Relaxed point defects in CdMo6Se8 (R-3)

Each is one defect in a periodic cell, named by the atoms that it adds and removes. Nearby atoms may have rearranged, and its site needn't be the most stable one. Unless it was free, the lattice is the bulk crystal's, which may come from another functional.

One Se vacancy (Cd4Mo24Se31), relaxed in r2SCAN:
59
Lattice="0 0 -11.371 -9.7995 5.6577 -3.7903 0 11.3154 3.7903" pbc="T T T"
Se -6.265 5.562 -12.35
Mo -4.088 4.053 -12.23
Mo -9.092 9.87 -12.18
Mo -8.902 12.578 -12.181
Cd -4.819 7.797 -11.422
Mo -8.292 5.515 -10.579
Se -2.968 5.887 -10.535
Se -8.027 8.064 -10.506
Se -7.978 14.53 -10.473
Se -9.722 11.269 -10.174
Cd 0 0 -9.414
Se -4.874 8.535 -8.861
Se -1.685 3.109 -8.56
Se -1.222 8.35 -8.553
Se -6.803 5.349 -8.498
Se -6.674 11.713 -8.47
Mo -1.466 5.749 -8.44
Mo -8.916 6.912 -8.368
Mo -4.255 12.736 -8.391
Mo -6.505 14.254 -8.39
Cd -4.342 3.244 -7.631
Mo -5.769 7.258 -6.859
Mo -3.339 8.42 -6.858
Mo -0.63 1.377 -6.789
Mo -5.542 9.916 -6.802
Se -3.614 5.801 -6.745
Se -7.866 8.77 -6.698
Se -3.027 10.96 -6.683
Se -8.602 14.235 -6.716
Se -4.979 14.101 -6.384
Se -9.77 11.269 -5.071
Se -6.621 6.082 -4.763
Se -1.85 8.302 -4.77
Se -1.231 2.749 -4.707
Se -6.119 11.239 -4.68
Mo -4.246 7.171 -4.65
Mo -6.442 8.633 -4.601
Mo -4.002 9.822 -4.6
Mo -9.155 15.581 -4.578
Cd -0.638 5.933 -3.841
Mo -3.401 2.691 -3.069
Mo -5.622 4.214 -3.068
Se -3.217 5.285 -2.955
Mo -0.877 10.081 -2.998
Mo -8.24 11.157 -3.011
Se -8.594 8.457 -2.893
Se -2.97 11.647 -2.925
Se -8.071 13.743 -2.908
Se -4.898 8.577 -2.594
Se 0 0 -2.546
Se -4.955 14.142 -1.281
Se -1.957 2.541 -0.973
Se -1.765 8.875 -0.917
Se -6.807 10.995 -0.89
Mo -1.528 11.454 -0.788
Mo -0.838 4.34 0.722
Mo -0.63 7.025 0.721
Mo -5.817 12.873 0.779
Se -3.662 11.434 0.882
